Relaxed surfaces of UAl4 (Cmmm)

Miller indices refer to the conventional cell with roughly a = 4.2 Å, b = 21.2 Å, c = 4.2 Å. A slab's termination, or an adsorbate's site, needn't be the most stable one. Unless it was free, the lattice is the bulk crystal's, which may come from another functional.

A (010) slab (16 Al and 4 U atoms), relaxed in RPBE:
20
Lattice="6.0653 0 0 -0.0599 6.065 0 0 0 24.1223" pbc="T T F"
Al 1.496 1.51 7.831
Al 4.529 1.511 7.818
Al 1.466 4.544 7.818
Al 4.498 4.543 7.831
Al 2.997 3.027 9.928
U 6.03 3.027 9.89
U 2.967 6.059 9.89
Al 6 6.06 9.928
Al 1.496 1.511 12.061
Al 4.529 1.511 12.061
Al 1.467 4.544 12.061
Al 4.499 4.544 12.061
Al 2.998 3.028 14.194
U 6.031 3.028 14.232
U 2.969 6.061 14.232
Al 6.001 6.06 14.194
Al 1.497 1.512 16.292
Al 4.529 1.512 16.305
Al 1.467 4.544 16.305
Al 4.5 4.545 16.292

A (010) slab with Cl added as an adsorbate (16 Al, 1 Cl and 4 U atoms), relaxed in RPBE with the first 12 atoms held:
21
Lattice="6.0653 0 0 -0.0599 6.065 0 0 0 24.1223" pbc="T T F"
Al 1.496 1.51 6.581
Al 4.529 1.511 6.568
Al 1.466 4.544 6.568
Al 4.498 4.543 6.581
U 6.03 3.027 8.64
U 2.967 6.059 8.64
Al 2.997 3.027 8.678
Al 6 6.06 8.678
Al 1.496 1.511 10.811
Al 4.529 1.511 10.811
Al 1.467 4.544 10.811
Al 4.499 4.544 10.811
Al 6.002 6.044 12.782
U 3.029 0.014 12.961
U 6.029 3.017 13.01
Al 2.997 3.038 13.133
Al 4.636 4.75 14.998
Al 1.321 4.751 15.008
Al 1.433 1.469 15.157
Al 4.589 1.47 15.171
Cl 3.021 2.059 16.945

A (010) slab with Cl added as an adsorbate (16 Al, 1 Cl and 4 U atoms), relaxed in RPBE with the first 12 atoms held:
21
Lattice="6.0653 0 0 -0.0599 6.065 0 0 0 24.1223" pbc="T T F"
Al 1.496 1.51 6.581
Al 4.529 1.511 6.568
Al 1.466 4.544 6.568
Al 4.498 4.543 6.581
U 6.03 3.027 8.64
U 2.967 6.059 8.64
Al 2.997 3.027 8.678
Al 6 6.06 8.678
Al 1.496 1.511 10.811
Al 4.529 1.511 10.811
Al 1.467 4.544 10.811
Al 4.499 4.544 10.811
Al 3.009 3.016 12.785
U -0.03 3.039 12.984
U 2.956 6.055 12.984
Al 6.055 0.001 13.139
Al 4.392 1.647 15.028
Al 1.635 1.714 15.034
Al 4.298 4.404 15.035
Al 1.465 4.545 15.212
Cl 0.53 5.466 17.059

A (010) slab with OH added as an adsorbate (16 Al, 1 H, 1 O and 4 U atoms), relaxed in RPBE with the first 12 atoms held:
22
Lattice="6.0653 0 0 -0.0599 6.065 0 0 0 24.1223" pbc="T T F"
Al 1.496 1.51 6.581
Al 4.529 1.511 6.568
Al 1.466 4.544 6.568
Al 4.498 4.543 6.581
U 6.03 3.027 8.64
U 2.967 6.059 8.64
Al 2.997 3.027 8.678
Al 6 6.06 8.678
Al 1.496 1.511 10.811
Al 4.529 1.511 10.811
Al 1.467 4.544 10.811
Al 4.499 4.544 10.811
Al 6.003 6.042 12.794
U 3.029 0.02 12.937
U 6.029 3.014 13.038
Al 2.997 3.047 13.07
Al 1.32 4.79 15.007
Al 4.635 4.788 14.995
Al 1.523 1.527 15.192
Al 4.497 1.527 15.202
O 3.008 1.823 16.441
H 3.008 2.651 16.953
